Relaxed structures from a DFT study of ScBr2 adsorbed on Al/Sc-terminated Al3Sc(111)

They can include metastable forms and reference structures, such as a clean host or a free molecule. Learned potentials proposed many of the starting structures, and made any amorphous part.

A slab (Al48Br2Sc17), relaxed in rev-vdW-DF2 with the first 32 atoms held:
67
Lattice="11.5808 0 0 -5.7904 10.0292 0 0 0 25" pbc="T T F"
Sc 0 0 6
Al 2.895 0 6
Sc 5.79 0 6
Al 8.686 0 6
Al -1.448 2.507 6
Al 1.448 2.507 6
Al 4.343 2.507 6
Al 7.238 2.507 6
Sc -2.895 5.015 6
Al 0 5.015 6
Sc 2.895 5.015 6
Al 5.79 5.015 6
Al -4.343 7.522 6
Al -1.448 7.522 6
Al 1.448 7.522 6
Al 4.343 7.522 6
Al 1.448 0.836 8.364
Al 4.343 0.836 8.364
Al 7.238 0.836 8.364
Al 10.133 0.836 8.364
Sc 0 3.343 8.364
Al 2.895 3.343 8.364
Sc 5.79 3.343 8.364
Al 8.686 3.343 8.364
Al -1.448 5.85 8.364
Al 1.448 5.85 8.364
Al 4.343 5.85 8.364
Al 7.238 5.85 8.364
Sc -2.895 8.358 8.364
Al 0 8.358 8.364
Sc 2.895 8.358 8.364
Al 5.79 8.358 8.364
Sc 2.885 1.673 10.715
Al 5.78 1.668 10.749
Sc 8.7 1.663 10.67
Al 7.236 4.189 10.749
Sc -0.003 6.688 10.71
Sc 5.784 6.694 10.715
Al 0.003 1.712 10.765
Al -1.438 4.187 10.795
Al 1.404 4.17 10.776
Al 4.361 4.168 10.763
Al -2.888 6.707 10.817
Al 2.881 6.728 10.776
Al -4.312 9.176 10.768
Al -1.462 9.177 10.817
Al 1.445 9.181 10.795
Al 4.31 9.171 10.765
Al 7.289 2.478 12.947
Sc 11.577 0.002 13.056
Al 4.288 2.545 13.123
Sc 2.877 5.025 13.084
Al 5.73 5.043 13.123
Al -1.4 2.499 13.169
Al -4.331 7.567 13.197
Al -2.928 9.996 13.197
Al 2.927 9.992 13.169
Sc 5.787 0.07 13.297
Al 1.416 2.527 13.258
Al -0.025 5.003 13.254
Sc 8.623 4.982 13.298
Al -1.459 7.528 13.278
Al 1.446 7.55 13.254
Al 4.31 7.54 13.258
Sc 6.131 3.146 15.299
Br 5.849 0.686 16.053
Br 8.122 4.62 16.053

A slab (Al48Br2Sc17), relaxed in rev-vdW-DF2 with the first 32 atoms held:
67
Lattice="11.5808 0 0 -5.7904 10.0292 0 0 0 25" pbc="T T F"
Sc 0 0 6
Al 2.895 0 6
Sc 5.79 0 6
Al 8.686 0 6
Al -1.448 2.507 6
Al 1.448 2.507 6
Al 4.343 2.507 6
Al 7.238 2.507 6
Sc -2.895 5.015 6
Al 0 5.015 6
Sc 2.895 5.015 6
Al 5.79 5.015 6
Al -4.343 7.522 6
Al -1.448 7.522 6
Al 1.448 7.522 6
Al 4.343 7.522 6
Al 1.448 0.836 8.364
Al 4.343 0.836 8.364
Al 7.238 0.836 8.364
Al 10.133 0.836 8.364
Sc 0 3.343 8.364
Al 2.895 3.343 8.364
Sc 5.79 3.343 8.364
Al 8.686 3.343 8.364
Al -1.448 5.85 8.364
Al 1.448 5.85 8.364
Al 4.343 5.85 8.364
Al 7.238 5.85 8.364
Sc -2.895 8.358 8.364
Al 0 8.358 8.364
Sc 2.895 8.358 8.364
Al 5.79 8.358 8.364
Sc 2.882 1.67 10.696
Sc 8.689 1.671 10.693
Sc -0.002 6.688 10.688
Sc 5.788 6.693 10.69
Al -0.006 1.714 10.798
Al 5.787 1.717 10.768
Al -1.442 4.18 10.831
Al 1.429 4.178 10.837
Al 4.318 4.172 10.765
Al 7.256 4.171 10.767
Al -2.888 6.695 10.796
Al 2.885 6.698 10.796
Al -4.324 9.194 10.77
Al -1.486 9.174 10.765
Al 1.475 9.178 10.761
Al 4.314 9.194 10.771
Sc 5.787 -0.001 13.045
Al 5.786 4.851 12.955
Sc -0.003 0.011 13.106
Al -4.279 7.631 13.116
Al 4.274 7.628 13.116
Al 8.665 0.005 13.239
Al 4.351 2.467 13.199
Al 7.229 2.455 13.209
Al -0.011 5.005 13.248
Al -1.429 7.555 13.205
Al 1.434 7.567 13.189
Al 2.896 0.004 13.251
Al -1.437 2.537 13.254
Al 1.433 2.528 13.266
Sc 2.96 5.053 13.31
Sc 8.614 5.055 13.314
Sc 5.788 6.34 15.221
Br 3.541 5.335 16.035
Br 8.041 5.354 16.04

A slab (Al48Br2Sc17), relaxed in rev-vdW-DF2 with the first 32 atoms held:
67
Lattice="11.5808 0 0 -5.7904 10.0292 0 0 0 25" pbc="T T F"
Sc 0 0 6
Al 2.895 0 6
Sc 5.79 0 6
Al 8.686 0 6
Al -1.448 2.507 6
Al 1.448 2.507 6
Al 4.343 2.507 6
Al 7.238 2.507 6
Sc -2.895 5.015 6
Al 0 5.015 6
Sc 2.895 5.015 6
Al 5.79 5.015 6
Al -4.343 7.522 6
Al -1.448 7.522 6
Al 1.448 7.522 6
Al 4.343 7.522 6
Al 1.448 0.836 8.364
Al 4.343 0.836 8.364
Al 7.238 0.836 8.364
Al 10.133 0.836 8.364
Sc 0 3.343 8.364
Al 2.895 3.343 8.364
Sc 5.79 3.343 8.364
Al 8.686 3.343 8.364
Al -1.448 5.85 8.364
Al 1.448 5.85 8.364
Al 4.343 5.85 8.364
Al 7.238 5.85 8.364
Sc -2.895 8.358 8.364
Al 0 8.358 8.364
Sc 2.895 8.358 8.364
Al 5.79 8.358 8.364
Sc 2.891 1.674 10.711
Sc 8.683 1.68 10.714
Sc -0.019 6.677 10.673
Al 2.9 6.684 10.748
Sc 5.792 6.69 10.713
Al 0.007 1.713 10.771
Al 5.778 1.694 10.823
Al -1.425 4.158 10.76
Al 1.442 4.165 10.796
Al 4.346 4.165 10.814
Al 7.196 4.16 10.774
Al -2.903 6.726 10.765
Al -4.308 9.188 10.769
Al -1.468 9.197 10.802
Al 1.442 9.208 10.751
Al 4.314 9.182 10.765
Al 1.403 7.509 12.939
Sc 0.017 0.012 13.076
Al 8.732 0.031 13.13
Sc 8.682 5.017 13.056
Al 4.401 7.552 13.135
Al -1.418 2.528 13.249
Al 7.223 2.55 13.212
Al -0.048 4.978 13.171
Al 5.81 4.981 13.197
Al -1.497 7.503 13.186
Al -4.31 7.554 13.238
Al 1.447 2.525 13.262
Al 4.353 2.524 13.272
Sc 2.891 5.085 13.296
Al -2.888 10.016 13.255
Sc 0.059 9.999 13.306
Sc 2.537 8.155 15.304
Br 2.762 5.688 16.05
Br 0.547 9.622 16.061

A slab (Al48Br2Sc17), relaxed in rev-vdW-DF2 with the first 32 atoms held:
67
Lattice="11.5808 0 0 -5.7904 10.0292 0 0 0 25" pbc="T T F"
Sc 0 0 6
Al 2.895 0 6
Sc 5.79 0 6
Al 8.686 0 6
Al -1.448 2.507 6
Al 1.448 2.507 6
Al 4.343 2.507 6
Al 7.238 2.507 6
Sc -2.895 5.015 6
Al 0 5.015 6
Sc 2.895 5.015 6
Al 5.79 5.015 6
Al -4.343 7.522 6
Al -1.448 7.522 6
Al 1.448 7.522 6
Al 4.343 7.522 6
Al 1.448 0.836 8.364
Al 4.343 0.836 8.364
Al 7.238 0.836 8.364
Al 10.133 0.836 8.364
Sc 0 3.343 8.364
Al 2.895 3.343 8.364
Sc 5.79 3.343 8.364
Al 8.686 3.343 8.364
Al -1.448 5.85 8.364
Al 1.448 5.85 8.364
Al 4.343 5.85 8.364
Al 7.238 5.85 8.364
Sc -2.895 8.358 8.364
Al 0 8.358 8.364
Sc 2.895 8.358 8.364
Al 5.79 8.358 8.364
Sc 2.889 1.679 10.715
Sc 8.682 1.674 10.711
Al -2.906 6.682 10.748
Sc 0.015 6.677 10.671
Sc 5.78 6.688 10.715
Al -1.449 9.205 10.748
Al -0.014 1.714 10.776
Al 5.797 1.691 10.816
Al -1.45 4.167 10.794
Al 1.415 4.156 10.765
Al 4.375 4.161 10.768
Al 7.225 4.163 10.817
Al 2.899 6.726 10.765
Al -4.324 9.182 10.764
Al 1.457 9.202 10.794
Al 4.3 9.185 10.775
Al -1.399 7.494 12.945
Al 2.836 0.028 13.126
Sc 11.563 0.01 13.085
Sc 2.893 5.016 13.056
Al 7.183 7.558 13.126
Al 4.356 2.551 13.198
Al 0.033 4.977 13.17
Al 5.76 4.982 13.198
Al 1.496 7.513 13.169
Al -1.449 2.536 13.254
Al 1.415 2.525 13.257
Al 7.227 2.514 13.279
Sc -2.897 5.084 13.296
Al 4.311 7.541 13.259
Sc -0.062 9.997 13.295
Al 2.87 10.016 13.255
Sc -2.551 8.157 15.302
Br -2.814 5.696 16.054
Br -0.557 9.623 16.054
